Relaxed structures from a DFT study of an adlayer of atomic Al on Co(0001)

They can include metastable forms and reference structures, such as a clean host or a free molecule. Learned potentials proposed many of the starting structures, and made any amorphous part.

A slab (Al8Co64, net moment 99.1 μB), relaxed in rev-vdW-DF2 with the first 32 atoms held:
72
Lattice="9.913 0 0 -4.9565 8.5849 0 0 0 22.5" pbc="T T F"
Co 0 1.431 6
Co 2.478 1.431 6
Co 4.957 1.431 6
Co 7.435 1.431 6
Co -1.239 3.577 6
Co 1.239 3.577 6
Co 3.717 3.577 6
Co 6.196 3.577 6
Co -2.478 5.723 6
Co 0 5.723 6
Co 2.478 5.723 6
Co 4.957 5.723 6
Co -3.717 7.87 6
Co -1.239 7.87 6
Co 1.239 7.87 6
Co 3.717 7.87 6
Co 1.239 0.715 8.001
Co 3.717 0.715 8.001
Co 6.196 0.715 8.001
Co 8.674 0.715 8.001
Co 0 2.862 8.001
Co 2.478 2.862 8.001
Co 4.957 2.862 8.001
Co 7.435 2.862 8.001
Co -1.239 5.008 8.001
Co 1.239 5.008 8.001
Co 3.717 5.008 8.001
Co 6.196 5.008 8.001
Co -2.478 7.154 8.001
Co 0 7.154 8.001
Co 2.478 7.154 8.001
Co 4.957 7.154 8.001
Co 0.011 1.43 10.024
Co 2.486 1.427 10.017
Co 4.965 1.423 10.031
Co 7.436 1.431 10.026
Co -1.237 3.58 10.02
Co 1.232 3.579 10.037
Co 3.721 3.585 10.028
Co 6.197 3.564 10.02
Co -2.468 5.722 10.025
Co 2.475 5.718 10.048
Co 4.971 5.72 10.008
Co -3.71 7.868 10.046
Co -1.231 7.86 10.033
Co 1.244 7.861 10.042
Co 3.718 7.854 10.019
Co 0.006 5.72 10.076
Co 6.211 4.993 11.949
Co 1.256 0.733 12.005
Co 3.723 0.708 11.974
Co 6.216 0.694 12.002
Co 8.686 0.689 11.95
Co -0.047 2.867 11.99
Co 2.475 2.857 11.958
Co 4.941 2.857 11.996
Co 7.451 2.865 11.99
Co -1.239 5.001 12.006
Co 1.257 4.989 12.024
Co 3.738 5.063 11.988
Co -2.463 7.13 11.997
Co 4.952 7.141 11.989
Co 0.009 7.161 12.009
Co 2.482 7.151 12.005
Al 4.941 1.246 14.033
Al 7.63 1.405 14.005
Al 1.211 2.374 13.992
Al 3.533 3.735 13.978
Al 6.288 3.671 14.041
Al 6.142 6.259 14.007
Al -2.307 8.507 14.032
Al 4.834 8.538 14.037

A slab (Al8Co64, net moment 98.7 μB), relaxed in rev-vdW-DF2 with the first 32 atoms held:
72
Lattice="9.913 0 0 -4.9565 8.5849 0 0 0 22.5" pbc="T T F"
Co 0 1.431 6
Co 2.478 1.431 6
Co 4.957 1.431 6
Co 7.435 1.431 6
Co -1.239 3.577 6
Co 1.239 3.577 6
Co 3.717 3.577 6
Co 6.196 3.577 6
Co -2.478 5.723 6
Co 0 5.723 6
Co 2.478 5.723 6
Co 4.957 5.723 6
Co -3.717 7.87 6
Co -1.239 7.87 6
Co 1.239 7.87 6
Co 3.717 7.87 6
Co 1.239 0.715 8.001
Co 3.717 0.715 8.001
Co 6.196 0.715 8.001
Co 8.674 0.715 8.001
Co 0 2.862 8.001
Co 2.478 2.862 8.001
Co 4.957 2.862 8.001
Co 7.435 2.862 8.001
Co -1.239 5.008 8.001
Co 1.239 5.008 8.001
Co 3.717 5.008 8.001
Co 6.196 5.008 8.001
Co -2.478 7.154 8.001
Co 0 7.154 8.001
Co 2.478 7.154 8.001
Co 4.957 7.154 8.001
Co 0.004 1.434 10
Co 2.495 1.426 10.014
Co 4.964 1.43 10.024
Co 7.44 1.423 10.041
Co -1.244 3.582 10.022
Co 1.248 3.588 10.017
Co 3.731 3.582 10.03
Co 6.199 3.572 10.038
Co -2.472 5.723 10.041
Co 0.007 5.724 10.041
Co 4.965 5.716 10.034
Co -3.713 7.86 10.019
Co -1.223 7.869 10.04
Co 3.713 7.86 10.017
Co 2.477 5.731 10.05
Co 1.248 7.859 10.059
Co 1.249 0.737 11.942
Co 0.01 2.861 11.947
Co 2.466 2.851 11.949
Co 3.717 0.72 11.993
Co 6.157 0.698 11.985
Co 8.741 0.694 11.968
Co 4.949 2.836 12.002
Co 7.45 2.842 12.001
Co -1.218 5.006 11.999
Co 1.241 5.007 12
Co 3.692 5.016 11.993
Co 6.201 5.002 12.009
Co -0.004 7.147 12.003
Co -2.465 7.186 11.996
Co 2.49 7.175 12.036
Co 4.956 7.165 11.979
Al 7.499 1.045 13.954
Al 1.229 2.144 14.003
Al 3.513 3.498 13.998
Al -1.004 3.569 14.036
Al -2.29 5.883 14.018
Al 4.715 5.874 14.021
Al -3.767 8.098 14.004
Al 6.17 3.463 14.052

A slab (Al10Co64, net moment 98.1 μB), relaxed in rev-vdW-DF2 with the first 32 atoms held:
74
Lattice="9.913 0 0 -4.9565 8.5849 0 0 0 22.5" pbc="T T F"
Co 0 1.431 6
Co 2.478 1.431 6
Co 4.957 1.431 6
Co 7.435 1.431 6
Co -1.239 3.577 6
Co 1.239 3.577 6
Co 3.717 3.577 6
Co 6.196 3.577 6
Co -2.478 5.723 6
Co 0 5.723 6
Co 2.478 5.723 6
Co 4.957 5.723 6
Co -3.717 7.87 6
Co -1.239 7.87 6
Co 1.239 7.87 6
Co 3.717 7.87 6
Co 1.239 0.715 8.001
Co 3.717 0.715 8.001
Co 6.196 0.715 8.001
Co 8.674 0.715 8.001
Co 0 2.862 8.001
Co 2.478 2.862 8.001
Co 4.957 2.862 8.001
Co 7.435 2.862 8.001
Co -1.239 5.008 8.001
Co 1.239 5.008 8.001
Co 3.717 5.008 8.001
Co 6.196 5.008 8.001
Co -2.478 7.154 8.001
Co 0 7.154 8.001
Co 2.478 7.154 8.001
Co 4.957 7.154 8.001
Co 0.008 1.426 10.015
Co 2.479 1.426 10.015
Co 4.966 1.433 10.024
Co 7.434 1.433 10.025
Co -1.242 3.576 10.025
Co 1.244 3.584 10.021
Co 3.729 3.576 10.023
Co -2.476 5.714 10.024
Co 0.01 5.724 10.044
Co 2.477 5.723 10.043
Co 4.963 5.714 10.023
Co -3.712 7.872 10.015
Co -1.226 7.862 10.021
Co 1.245 7.86 10.044
Co 3.714 7.862 10.021
Co 6.2 3.574 10.05
Co 1.242 0.714 12.013
Co 3.711 0.71 11.955
Co 6.2 0.691 11.987
Co 8.688 0.709 11.959
Co 0.012 2.852 11.96
Co 2.475 2.856 11.956
Co 4.95 2.852 12.014
Co 7.452 2.852 12.021
Co -1.216 5.017 11.987
Co 1.242 5.004 12.005
Co 3.703 5.016 11.982
Co 6.201 5.018 12.014
Co -2.476 7.163 11.955
Co -0.001 7.155 12.005
Co 2.484 7.153 12.005
Co 4.961 7.16 11.956
Al 4.886 1.184 14.035
Al 7.499 1.175 14.025
Al 1.254 2.286 14.042
Al -0.985 3.648 14.026
Al 3.474 3.647 14.033
Al -2.299 5.907 14.034
Al 4.775 5.9 14.033
Al 4.842 8.503 14.042
Al 6.193 3.579 14.098
Al -2.333 8.501 14.052

A slab (Al10Co64, net moment 98.2 μB), relaxed in rev-vdW-DF2 with the first 32 atoms held:
74
Lattice="9.913 0 0 -4.9565 8.5849 0 0 0 22.5" pbc="T T F"
Co 0 1.431 6
Co 2.478 1.431 6
Co 4.957 1.431 6
Co 7.435 1.431 6
Co -1.239 3.577 6
Co 1.239 3.577 6
Co 3.717 3.577 6
Co 6.196 3.577 6
Co -2.478 5.723 6
Co 0 5.723 6
Co 2.478 5.723 6
Co 4.957 5.723 6
Co -3.717 7.87 6
Co -1.239 7.87 6
Co 1.239 7.87 6
Co 3.717 7.87 6
Co 1.239 0.715 8.001
Co 3.717 0.715 8.001
Co 6.196 0.715 8.001
Co 8.674 0.715 8.001
Co 0 2.862 8.001
Co 2.478 2.862 8.001
Co 4.957 2.862 8.001
Co 7.435 2.862 8.001
Co -1.239 5.008 8.001
Co 1.239 5.008 8.001
Co 3.717 5.008 8.001
Co 6.196 5.008 8.001
Co -2.478 7.154 8.001
Co 0 7.154 8.001
Co 2.478 7.154 8.001
Co 4.957 7.154 8.001
Co 0.004 1.427 10.043
Co 2.477 1.424 10.016
Co 4.961 1.435 10.015
Co 7.446 1.425 10.02
Co -1.234 3.578 10.027
Co 1.242 3.577 10.025
Co 3.726 3.572 10.012
Co 6.194 3.572 10.015
Co -2.469 5.719 10.028
Co 2.48 5.72 10.025
Co 4.962 5.728 10.016
Co -3.713 7.867 10.041
Co -1.231 7.864 10.028
Co 1.241 7.864 10.027
Co 3.722 7.868 10.043
Co 0.006 5.72 10.067
Co 1.254 0.721 12.014
Co 3.726 0.714 11.956
Co 6.194 0.717 11.96
Co 8.662 0.722 12.02
Co 0.004 2.889 11.986
Co 2.489 2.861 11.952
Co 4.962 2.859 12.018
Co 7.433 2.862 11.96
Co -1.238 5.003 12.013
Co 1.25 5.002 12.012
Co 3.724 4.999 11.952
Co 6.201 5.001 11.956
Co -2.451 7.139 11.983
Co 2.457 7.137 11.986
Co 4.959 7.138 12.014
Co 0.005 7.155 12.013
Al 4.951 1.289 14.041
Al -1.296 2.396 14.028
Al 1.318 2.389 14.035
Al 6.315 3.654 14.041
Al 3.549 6.248 14.035
Al -3.527 6.258 14.034
Al -2.227 8.512 14.034
Al 2.233 8.507 14.028
Al 3.581 3.655 14.051
Al -4.947 8.579 14.096

A slab (Al10Co64, net moment 97.1 μB), relaxed in rev-vdW-DF2 with the first 32 atoms held:
74
Lattice="9.913 0 0 -4.9565 8.5849 0 0 0 22.5" pbc="T T F"
Co 0 1.431 6
Co 2.478 1.431 6
Co 4.957 1.431 6
Co 7.435 1.431 6
Co -1.239 3.577 6
Co 1.239 3.577 6
Co 3.717 3.577 6
Co 6.196 3.577 6
Co -2.478 5.723 6
Co 0 5.723 6
Co 2.478 5.723 6
Co 4.957 5.723 6
Co -3.717 7.87 6
Co -1.239 7.87 6
Co 1.239 7.87 6
Co 3.717 7.87 6
Co 1.239 0.715 8.001
Co 3.717 0.715 8.001
Co 6.196 0.715 8.001
Co 8.674 0.715 8.001
Co 0 2.862 8.001
Co 2.478 2.862 8.001
Co 4.957 2.862 8.001
Co 7.435 2.862 8.001
Co -1.239 5.008 8.001
Co 1.239 5.008 8.001
Co 3.717 5.008 8.001
Co 6.196 5.008 8.001
Co -2.478 7.154 8.001
Co 0 7.154 8.001
Co 2.478 7.154 8.001
Co 4.957 7.154 8.001
Co 0.014 1.423 10.044
Co 2.481 1.423 10.042
Co 4.964 1.42 10.013
Co 7.445 1.42 10.01
Co -1.225 3.574 10.01
Co 1.247 3.576 10.025
Co 3.721 3.573 10.011
Co 6.203 3.573 10.002
Co -2.465 5.722 10.013
Co 4.962 5.722 10.011
Co -3.709 7.871 10.042
Co -1.229 7.864 10.027
Co 3.722 7.863 10.025
Co 0.01 5.72 10.052
Co 2.485 5.719 10.052
Co 1.247 7.863 10.052
Co 1.245 0.712 12.032
Co 3.731 0.722 11.984
Co 8.674 0.722 11.98
Co 6.203 0.754 11.991
Co -0.006 2.858 11.98
Co 2.496 2.859 11.98
Co 4.961 2.86 11.961
Co 7.44 2.858 11.954
Co -1.269 4.982 11.991
Co 1.246 4.992 12.026
Co 3.756 4.985 11.991
Co 6.2 5.005 11.961
Co -2.477 7.139 11.984
Co 4.967 7.14 11.98
Co -0.004 7.156 12.03
Co 2.495 7.156 12.026
Al 3.803 2.193 14.012
Al 8.601 2.19 14.012
Al 6.209 3.569 13.981
Al -0.174 5.61 14.045
Al 2.662 5.618 14.046
Al 6.196 6.341 14.012
Al 1.251 8.077 14.045
Al 1.24 3.223 14.058
Al -1.532 8.038 14.056
Al 4.024 8.047 14.058

A slab (Al10Co64, net moment 97.6 μB), relaxed in rev-vdW-DF2 with the first 32 atoms held:
74
Lattice="9.913 0 0 -4.9565 8.5849 0 0 0 22.5" pbc="T T F"
Co 0 1.431 6
Co 2.478 1.431 6
Co 4.957 1.431 6
Co 7.435 1.431 6
Co -1.239 3.577 6
Co 1.239 3.577 6
Co 3.717 3.577 6
Co 6.196 3.577 6
Co -2.478 5.723 6
Co 0 5.723 6
Co 2.478 5.723 6
Co 4.957 5.723 6
Co -3.717 7.87 6
Co -1.239 7.87 6
Co 1.239 7.87 6
Co 3.717 7.87 6
Co 1.239 0.715 8.001
Co 3.717 0.715 8.001
Co 6.196 0.715 8.001
Co 8.674 0.715 8.001
Co 0 2.862 8.001
Co 2.478 2.862 8.001
Co 4.957 2.862 8.001
Co 7.435 2.862 8.001
Co -1.239 5.008 8.001
Co 1.239 5.008 8.001
Co 3.717 5.008 8.001
Co 6.196 5.008 8.001
Co -2.478 7.154 8.001
Co 0 7.154 8.001
Co 2.478 7.154 8.001
Co 4.957 7.154 8.001
Co 0.007 1.421 10.024
Co 2.484 1.424 10.011
Co 4.962 1.436 10.012
Co 7.451 1.422 10.015
Co -1.233 3.584 10.024
Co 1.252 3.574 10.032
Co 3.719 3.575 10.046
Co 6.194 3.569 10.012
Co -2.469 5.719 10.034
Co 0.001 5.723 10.05
Co 2.488 5.714 10.032
Co 4.965 5.721 10.011
Co -1.231 7.864 10.034
Co 1.237 7.861 10.024
Co 3.729 7.869 10.024
Co -3.709 7.865 10.054
Co 1.249 0.734 12.005
Co 3.734 0.716 11.954
Co 6.206 0.719 11.957
Co 8.671 0.717 12.011
Co 2.474 2.837 12.008
Co -0.011 2.855 11.959
Co 4.968 2.854 12.013
Co 7.436 2.852 11.957
Co -1.231 5.003 12.02
Co 1.232 5.014 11.998
Co 3.739 5.021 12.008
Co 6.204 4.992 11.954
Co -2.454 7.14 11.999
Co 4.945 7.136 12.005
Co 0.008 7.151 12.019
Co 2.478 7.167 11.959
Al 2.649 0.048 13.998
Al 4.988 1.221 14.043
Al -1.265 2.351 14.047
Al 1.067 3.537 14
Al 6.385 3.652 14.043
Al 2.45 5.891 14
Al 6.238 6.266 13.998
Al 2.291 8.503 14.046
Al 3.706 3.572 14.056
Al -4.942 8.578 14.053

A slab (Al12Co64, net moment 96.7 μB), relaxed in rev-vdW-DF2 with the first 32 atoms held:
76
Lattice="9.913 0 0 -4.9565 8.5849 0 0 0 22.5" pbc="T T F"
Co 0 1.431 6
Co 2.478 1.431 6
Co 4.957 1.431 6
Co 7.435 1.431 6
Co -1.239 3.577 6
Co 1.239 3.577 6
Co 3.717 3.577 6
Co 6.196 3.577 6
Co -2.478 5.723 6
Co 0 5.723 6
Co 2.478 5.723 6
Co 4.957 5.723 6
Co -3.717 7.87 6
Co -1.239 7.87 6
Co 1.239 7.87 6
Co 3.717 7.87 6
Co 1.239 0.715 8.001
Co 3.717 0.715 8.001
Co 6.196 0.715 8.001
Co 8.674 0.715 8.001
Co 0 2.862 8.001
Co 2.478 2.862 8.001
Co 4.957 2.862 8.001
Co 7.435 2.862 8.001
Co -1.239 5.008 8.001
Co 1.239 5.008 8.001
Co 3.717 5.008 8.001
Co 6.196 5.008 8.001
Co -2.478 7.154 8.001
Co 0 7.154 8.001
Co 2.478 7.154 8.001
Co 4.957 7.154 8.001
Co -0.003 1.427 10.025
Co 2.482 1.436 10.017
Co 4.957 1.435 10.018
Co 7.443 1.426 10.026
Co -1.238 3.585 10.013
Co 1.246 3.574 10.017
Co 3.718 3.576 10.047
Co 6.191 3.575 10.018
Co -2.472 5.726 10.032
Co -0.004 5.725 10.032
Co 2.484 5.718 10.017
Co 4.954 5.718 10.018
Co -3.709 7.865 10.012
Co -1.238 7.863 10.032
Co 1.233 7.863 10.013
Co 3.719 7.874 10.025
Co 1.241 0.717 11.956
Co 3.718 0.718 11.966
Co 6.195 0.714 11.955
Co 8.674 0.715 12.013
Co -0.001 2.862 11.958
Co 2.465 2.854 12.021
Co 4.97 2.853 12.022
Co 7.432 2.862 11.955
Co -1.238 4.995 12.022
Co 1.244 5.005 11.964
Co 3.719 5.024 12.021
Co 6.193 5.006 11.966
Co -2.488 7.161 12.023
Co 0.012 7.158 12.022
Co 2.48 7.152 11.959
Co 4.959 7.154 11.956
Al 1.006 2.013 14.034
Al 6.426 2.006 14.039
Al -1.249 3.313 14.033
Al 3.728 6.707 14.034
Al -3.943 8.006 14.04
Al 1.468 8 14.034
Al 3.713 2.016 14.078
Al 2.369 4.359 14.074
Al 5.071 4.353 14.077
Al -2.59 5.663 14.075
Al 0.108 5.657 14.071
Al -1.235 7.997 14.075

A slab (Al12Co64, net moment 96.7 μB), relaxed in rev-vdW-DF2 with the first 32 atoms held:
76
Lattice="9.913 0 0 -4.9565 8.5849 0 0 0 22.5" pbc="T T F"
Co 0 1.431 6
Co 2.478 1.431 6
Co 4.957 1.431 6
Co 7.435 1.431 6
Co -1.239 3.577 6
Co 1.239 3.577 6
Co 3.717 3.577 6
Co 6.196 3.577 6
Co -2.478 5.723 6
Co 0 5.723 6
Co 2.478 5.723 6
Co 4.957 5.723 6
Co -3.717 7.87 6
Co -1.239 7.87 6
Co 1.239 7.87 6
Co 3.717 7.87 6
Co 1.239 0.715 8.001
Co 3.717 0.715 8.001
Co 6.196 0.715 8.001
Co 8.674 0.715 8.001
Co 0 2.862 8.001
Co 2.478 2.862 8.001
Co 4.957 2.862 8.001
Co 7.435 2.862 8.001
Co -1.239 5.008 8.001
Co 1.239 5.008 8.001
Co 3.717 5.008 8.001
Co 6.196 5.008 8.001
Co -2.478 7.154 8.001
Co 0 7.154 8.001
Co 2.478 7.154 8.001
Co 4.957 7.154 8.001
Co -0.001 1.437 10.018
Co 2.473 1.436 10.018
Co 4.96 1.427 10.025
Co 7.427 1.427 10.026
Co -1.237 3.575 10.018
Co 1.235 3.577 10.047
Co 3.708 3.575 10.018
Co 6.192 3.585 10.013
Co -2.487 5.726 10.032
Co 0.001 5.719 10.018
Co 2.471 5.718 10.018
Co 4.957 5.726 10.032
Co -3.721 7.864 10.033
Co -1.25 7.865 10.013
Co 1.236 7.875 10.026
Co 3.721 7.865 10.013
Co 1.232 0.72 11.966
Co 3.708 0.718 11.955
Co 6.188 0.717 12.014
Co 8.668 0.717 11.958
Co -0.023 2.856 12.021
Co 2.482 2.856 12.021
Co 4.946 2.863 11.955
Co 7.426 2.864 11.959
Co -1.244 5.007 11.964
Co 1.23 5.026 12.021
Co 3.707 5.007 11.966
Co 6.188 4.997 12.022
Co -2.475 7.16 12.022
Co -0.008 7.155 11.959
Co 2.472 7.154 11.958
Co 4.938 7.161 12.023
Al 3.937 2.013 14.04
Al 8.432 2.012 14.035
Al 6.178 3.315 14.034
Al 1.235 6.71 14.035
Al -1.022 8.006 14.034
Al 3.48 8.005 14.041
Al 1.227 2.019 14.077
Al -0.121 4.36 14.074
Al 2.58 4.36 14.077
Al -2.38 5.661 14.071
Al 4.836 5.662 14.075
Al -3.726 7.999 14.076

A slab (Al12Co64, net moment 96.7 μB), relaxed in rev-vdW-DF2 with the first 32 atoms held:
76
Lattice="9.913 0 0 -4.9565 8.5849 0 0 0 22.5" pbc="T T F"
Co 0 1.431 6
Co 2.478 1.431 6
Co 4.957 1.431 6
Co 7.435 1.431 6
Co -1.239 3.577 6
Co 1.239 3.577 6
Co 3.717 3.577 6
Co 6.196 3.577 6
Co -2.478 5.723 6
Co 0 5.723 6
Co 2.478 5.723 6
Co 4.957 5.723 6
Co -3.717 7.87 6
Co -1.239 7.87 6
Co 1.239 7.87 6
Co 3.717 7.87 6
Co 1.239 0.715 8.001
Co 3.717 0.715 8.001
Co 6.196 0.715 8.001
Co 8.674 0.715 8.001
Co 0 2.862 8.001
Co 2.478 2.862 8.001
Co 4.957 2.862 8.001
Co 7.435 2.862 8.001
Co -1.239 5.008 8.001
Co 1.239 5.008 8.001
Co 3.717 5.008 8.001
Co 6.196 5.008 8.001
Co -2.478 7.154 8.001
Co 0 7.154 8.001
Co 2.478 7.154 8.001
Co 4.957 7.154 8.001
Co 0.007 1.425 10.026
Co 2.474 1.426 10.025
Co 4.96 1.435 10.018
Co 7.434 1.435 10.018
Co -1.243 3.574 10.018
Co 1.24 3.584 10.013
Co 3.725 3.573 10.018
Co 6.196 3.575 10.048
Co -2.481 5.717 10.018
Co 0.006 5.725 10.032
Co 2.475 5.724 10.032
Co 4.962 5.717 10.018
Co -3.715 7.873 10.025
Co -1.231 7.864 10.012
Co 1.24 7.863 10.032
Co 3.711 7.863 10.014
Co 1.24 0.715 12.012
Co 3.719 0.715 11.956
Co 6.196 0.719 11.967
Co 8.673 0.716 11.956
Co 0 2.861 11.956
Co 2.48 2.862 11.959
Co 4.943 2.854 12.022
Co 7.449 2.854 12.022
Co -1.24 5.006 11.966
Co 1.242 4.995 12.022
Co 3.723 5.005 11.964
Co 6.197 5.024 12.021
Co -2.476 7.153 11.957
Co -0.01 7.16 12.023
Co 2.489 7.159 12.022
Co 4.958 7.154 11.959
Al -1.005 2.013 14.04
Al 3.487 2.006 14.035
Al 1.237 3.315 14.033
Al -3.713 6.706 14.035
Al -1.467 8 14.04
Al 3.944 8.007 14.034
Al 6.196 2.018 14.079
Al -2.364 4.359 14.077
Al 4.848 4.358 14.075
Al -0.107 5.66 14.075
Al 2.591 5.662 14.072
Al 1.24 7.998 14.075

A slab (Al12Co64, net moment 96.7 μB), relaxed in rev-vdW-DF2 with the first 32 atoms held:
76
Lattice="9.913 0 0 -4.9565 8.5849 0 0 0 22.5" pbc="T T F"
Co 0 1.431 6
Co 2.478 1.431 6
Co 4.957 1.431 6
Co 7.435 1.431 6
Co -1.239 3.577 6
Co 1.239 3.577 6
Co 3.717 3.577 6
Co 6.196 3.577 6
Co -2.478 5.723 6
Co 0 5.723 6
Co 2.478 5.723 6
Co 4.957 5.723 6
Co -3.717 7.87 6
Co -1.239 7.87 6
Co 1.239 7.87 6
Co 3.717 7.87 6
Co 1.239 0.715 8.001
Co 3.717 0.715 8.001
Co 6.196 0.715 8.001
Co 8.674 0.715 8.001
Co 0 2.862 8.001
Co 2.478 2.862 8.001
Co 4.957 2.862 8.001
Co 7.435 2.862 8.001
Co -1.239 5.008 8.001
Co 1.239 5.008 8.001
Co 3.717 5.008 8.001
Co 6.196 5.008 8.001
Co -2.478 7.154 8.001
Co 0 7.154 8.001
Co 2.478 7.154 8.001
Co 4.957 7.154 8.001
Co -0.005 1.431 10.018
Co 2.482 1.439 10.032
Co 4.95 1.438 10.032
Co 7.438 1.431 10.018
Co -1.239 3.587 10.025
Co 1.246 3.578 10.013
Co 3.716 3.576 10.032
Co 6.188 3.577 10.013
Co -2.473 5.724 10.026
Co -0.006 5.725 10.026
Co 2.48 5.734 10.018
Co 4.955 5.733 10.018
Co -3.724 7.872 10.018
Co -1.241 7.883 10.013
Co 1.243 7.872 10.018
Co 3.716 7.875 10.047
Co 1.233 0.722 11.966
Co 3.714 0.711 12.022
Co 6.196 0.721 11.964
Co 8.67 0.74 12.021
Co -0.001 2.869 11.957
Co 2.465 2.876 12.023
Co 4.965 2.874 12.022
Co 7.431 2.869 11.959
Co -1.243 5.016 12.014
Co 1.237 5.017 11.957
Co 3.714 5.019 11.966
Co 6.19 5.016 11.956
Co -2.485 7.162 11.956
Co -0.005 7.163 11.959
Co 2.459 7.155 12.021
Co 4.965 7.155 12.022
Al -1.235 2.425 14.035
Al 1.01 3.72 14.041
Al 6.421 3.72 14.034
Al -3.494 6.312 14.039
Al 1.001 6.312 14.035
Al -1.252 7.614 14.034
Al 0.108 0.073 14.077
Al 7.321 0.075 14.075
Al 2.364 1.377 14.075
Al 5.061 1.375 14.072
Al 3.717 3.713 14.075
Al 3.708 6.318 14.077

A slab (Al13Co64, net moment 96.7 μB), relaxed in rev-vdW-DF2 with the first 32 atoms held:
77
Lattice="9.913 0 0 -4.9565 8.5849 0 0 0 22.5" pbc="T T F"
Co 0 1.431 6
Co 2.478 1.431 6
Co 4.957 1.431 6
Co 7.435 1.431 6
Co -1.239 3.577 6
Co 1.239 3.577 6
Co 3.717 3.577 6
Co 6.196 3.577 6
Co -2.478 5.723 6
Co 0 5.723 6
Co 2.478 5.723 6
Co 4.957 5.723 6
Co -3.717 7.87 6
Co -1.239 7.87 6
Co 1.239 7.87 6
Co 3.717 7.87 6
Co 1.239 0.715 8.001
Co 3.717 0.715 8.001
Co 6.196 0.715 8.001
Co 8.674 0.715 8.001
Co 0 2.862 8.001
Co 2.478 2.862 8.001
Co 4.957 2.862 8.001
Co 7.435 2.862 8.001
Co -1.239 5.008 8.001
Co 1.239 5.008 8.001
Co 3.717 5.008 8.001
Co 6.196 5.008 8.001
Co -2.478 7.154 8.001
Co 0 7.154 8.001
Co 2.478 7.154 8.001
Co 4.957 7.154 8.001
Co -0.01 1.427 10.024
Co 2.48 1.44 10.016
Co 4.956 1.438 10.018
Co 7.443 1.425 10.024
Co -1.242 3.585 10.013
Co 1.244 3.575 10.017
Co 6.187 3.575 10.017
Co -2.476 5.727 10.033
Co -0.005 5.725 10.033
Co 2.482 5.718 10.016
Co 4.95 5.719 10.017
Co -3.711 7.868 10.012
Co -1.239 7.866 10.033
Co 1.232 7.865 10.013
Co 3.717 7.881 10.024
Co 3.716 3.578 10.057
Co 1.239 0.722 11.953
Co 3.716 0.72 11.963
Co 6.193 0.713 11.954
Co -0.005 2.865 11.954
Co 2.468 2.861 12.027
Co 4.96 2.857 12.026
Co 7.427 2.86 11.955
Co -1.244 5.001 12.026
Co 1.239 5.007 11.964
Co 3.717 5.018 12.027
Co 6.191 5.008 11.963
Co -2.485 7.161 12.025
Co 0.005 7.157 12.025
Co 2.481 7.152 11.954
Co 4.959 7.157 11.953
Co 8.673 0.716 12.051
Al 1.028 2.042 14.023
Al 6.392 2.015 14.026
Al -1.258 3.347 14.023
Al 3.732 6.674 14.023
Al -3.917 8.002 14.024
Al 1.444 7.975 14.023
Al 3.709 2.015 14.092
Al 5.076 4.347 14.091
Al 2.368 4.367 14.094
Al -2.6 5.672 14.088
Al 0.104 5.652 14.09
Al -1.235 8.002 14.089
Al 8.671 0.717 14.69

A slab (Al13Co64, net moment 96.7 μB), relaxed in rev-vdW-DF2 with the first 32 atoms held:
77
Lattice="9.913 0 0 -4.9565 8.5849 0 0 0 22.5" pbc="T T F"
Co 0 1.431 6
Co 2.478 1.431 6
Co 4.957 1.431 6
Co 7.435 1.431 6
Co -1.239 3.577 6
Co 1.239 3.577 6
Co 3.717 3.577 6
Co 6.196 3.577 6
Co -2.478 5.723 6
Co 0 5.723 6
Co 2.478 5.723 6
Co 4.957 5.723 6
Co -3.717 7.87 6
Co -1.239 7.87 6
Co 1.239 7.87 6
Co 3.717 7.87 6
Co 1.239 0.715 8.001
Co 3.717 0.715 8.001
Co 6.196 0.715 8.001
Co 8.674 0.715 8.001
Co 0 2.862 8.001
Co 2.478 2.862 8.001
Co 4.957 2.862 8.001
Co 7.435 2.862 8.001
Co -1.239 5.008 8.001
Co 1.239 5.008 8.001
Co 3.717 5.008 8.001
Co 6.196 5.008 8.001
Co -2.478 7.154 8.001
Co 0 7.154 8.001
Co 2.478 7.154 8.001
Co 4.957 7.154 8.001
Co 0.001 1.439 10.016
Co 2.477 1.439 10.017
Co 4.965 1.426 10.025
Co 7.425 1.426 10.024
Co -1.233 3.575 10.016
Co 3.71 3.574 10.017
Co 6.194 3.585 10.014
Co -2.482 5.726 10.032
Co 0.004 5.719 10.016
Co 2.471 5.718 10.016
Co 4.959 5.726 10.032
Co -3.719 7.866 10.032
Co -1.247 7.867 10.014
Co 1.238 7.881 10.024
Co 3.723 7.866 10.013
Co 1.238 3.578 10.057
Co 1.238 0.719 11.963
Co 3.713 0.718 11.955
Co 8.675 0.717 11.953
Co -0.009 2.859 12.025
Co 2.483 2.859 12.024
Co 4.953 2.864 11.955
Co 7.434 2.864 11.954
Co -1.238 5.008 11.963
Co 1.237 5.017 12.025
Co 3.713 5.007 11.963
Co 6.193 5.002 12.024
Co -2.474 7.159 12.024
Co -0.002 7.154 11.954
Co 2.477 7.153 11.953
Co 4.949 7.158 12.024
Co 6.194 0.716 12.056
Al 3.923 2.028 14.026
Al 8.468 2.028 14.023
Al 6.192 3.345 14.022
Al 1.238 6.676 14.023
Al -1.04 7.989 14.022
Al 3.509 7.989 14.024
Al 1.241 2.015 14.09
Al -0.115 4.358 14.092
Al 2.592 4.356 14.089
Al -2.369 5.661 14.088
Al 4.84 5.662 14.087
Al -3.724 8.001 14.087
Al 6.193 0.717 14.704
